Relaxed structures: Fm-3m Na2Te(111) on P63mc MgTe(10-10)

3 cells of Na2Te(111) on 2 of MgTe(10-10), with [11-2] along [1-21-3]; the film is strained by +3.0% and −2.9% in the plane and +0.2% along its normal. The learned potential PET-MAD placed the film on the substrate, for up to three pairs of terminations. DFT then relaxed up to 6 Å on each side of the interface, with the rest of the substrate held and the rest of the film rigid, and the same atoms of each slab alone.

The interface (20 Mg, 30 Na and 35 Te atoms), relaxed in r2SCAN+rVV10:
85
Lattice="4.5544 7.4361 0 -4.5544 7.4361 0 0 0 51.2" pbc="T T F"
Te -0.002 4.424 6.588
Te -0.002 11.861 6.588
Mg 0.001 6.939 7.447
Mg 0.001 14.375 7.447
Mg -2.278 3.749 8.011
Mg 2.276 3.749 8.011
Te -2.275 8.317 8.145
Te 2.28 8.317 8.145
Te -2.277 4.636 10.715
Te 2.277 4.636 10.715
Mg -2.279 7.42 10.806
Mg 2.276 7.42 10.806
Te 0 0.947 12.06
Mg 0 3.738 12.06
Te 0 8.383 12.06
Mg 0 11.174 12.06
Mg 0 0.02 14.69
Te 0 4.665 14.69
Mg 0 7.456 14.69
Te 0 12.101 14.69
Mg -2.277 3.738 16.004
Mg 2.277 3.738 16.004
Te -2.277 8.383 16.004
Te 2.277 8.383 16.004
Te -2.277 4.665 18.634
Te 2.277 4.665 18.634
Mg -2.277 7.456 18.634
Mg 2.277 7.456 18.634
Te 0.009 1.002 19.835
Te 0.007 8.448 19.822
Mg -0.012 3.786 20.028
Mg -0.002 11.232 20.004
Mg -0.053 7.478 22.38
Mg -4.321 7.554 22.427
Te -0.324 4.659 22.721
Te 0.05 12.168 22.716
Te -2.166 8.773 23.637
Te 2.365 7.971 23.666
Mg 2.129 4.142 23.929
Mg 2.039 10.661 23.984
Na -0.074 7.607 25.817
Na 0.172 2.185 25.854
Na 0.151 12.884 25.895
Te 1.673 4.96 26.721
Te 1.644 10.251 26.867
Te -2.911 7.518 27.41
Na 3.152 7.572 28.037
Na -1.344 10.047 28.029
Na -1.268 5.092 28.063
Na 1.672 5.057 30.122
Na 1.65 10.09 30.124
Na -2.914 7.559 30.338
Te -1.341 5.089 31.215
Te 3.213 7.567 31.215
Te -1.341 10.046 31.215
Na 0.205 2.611 32.265
Na 0.205 7.568 32.265
Na 0.205 12.526 32.265
Na -1.366 5.088 34.344
Na 3.188 7.567 34.344
Na -1.366 10.046 34.344
Te 0.177 2.61 35.393
Te 0.177 7.567 35.393
Te 0.177 12.525 35.393
Na 1.723 5.09 36.443
Na -2.831 7.568 36.443
Na 1.723 10.047 36.443
Na 0.152 2.609 38.522
Na 0.152 7.567 38.522
Na 0.152 12.524 38.522
Te 1.695 5.089 39.571
Te -2.859 7.567 39.571
Te 1.695 10.046 39.571
Na -1.31 5.086 40.626
Na 3.244 7.565 40.626
Na -1.31 10.043 40.626
Na 1.687 5.093 42.681
Na -2.868 7.572 42.681
Na 1.687 10.05 42.681
Te -1.332 5.09 43.789
Te 3.223 7.569 43.789
Te -1.332 10.047 43.789
Na 0.217 2.612 44.663
Na 0.217 7.57 44.663
Na 0.217 12.527 44.663

The strained slab of Fm-3m Na2Te(111) alone (30 Na and 15 Te atoms), relaxed in r2SCAN+rVV10:
45
Lattice="4.5544 7.4361 0 -4.5544 7.4361 0 0 0 32" pbc="T T F"
Na 0.121 2.597 6.741
Na 0.124 7.555 6.739
Na 0.12 12.51 6.748
Te 1.677 5.075 7.612
Te -2.874 7.555 7.606
Te 1.678 10.035 7.607
Na -1.334 5.073 8.699
Na 3.218 7.553 8.7
Na -1.336 10.024 8.704
Na 1.653 5.087 10.76
Na -2.902 7.561 10.755
Na 1.652 10.041 10.758
Te -1.343 5.086 11.813
Te 3.211 7.565 11.813
Te -1.343 10.043 11.813
Na 0.203 2.608 12.863
Na 0.203 7.566 12.863
Na 0.203 12.523 12.863
Na -1.368 5.085 14.942
Na 3.186 7.564 14.942
Na -1.368 10.043 14.942
Te 0.175 2.607 15.991
Te 0.175 7.565 15.991
Te 0.175 12.522 15.991
Na 1.721 5.087 17.041
Na -2.833 7.566 17.041
Na 1.721 10.044 17.041
Na 0.15 2.607 19.12
Na 0.15 7.564 19.12
Na 0.15 12.522 19.12
Te 1.693 5.086 20.169
Te -2.861 7.565 20.169
Te 1.693 10.043 20.169
Na -1.313 5.083 21.224
Na 3.242 7.562 21.224
Na -1.313 10.041 21.224
Na 1.684 5.09 23.279
Na -2.87 7.569 23.279
Na 1.685 10.048 23.279
Te -1.334 5.087 24.387
Te 3.22 7.566 24.387
Te -1.334 10.044 24.387
Na 0.215 2.61 25.261
Na 0.215 7.567 25.261
Na 0.215 12.525 25.261
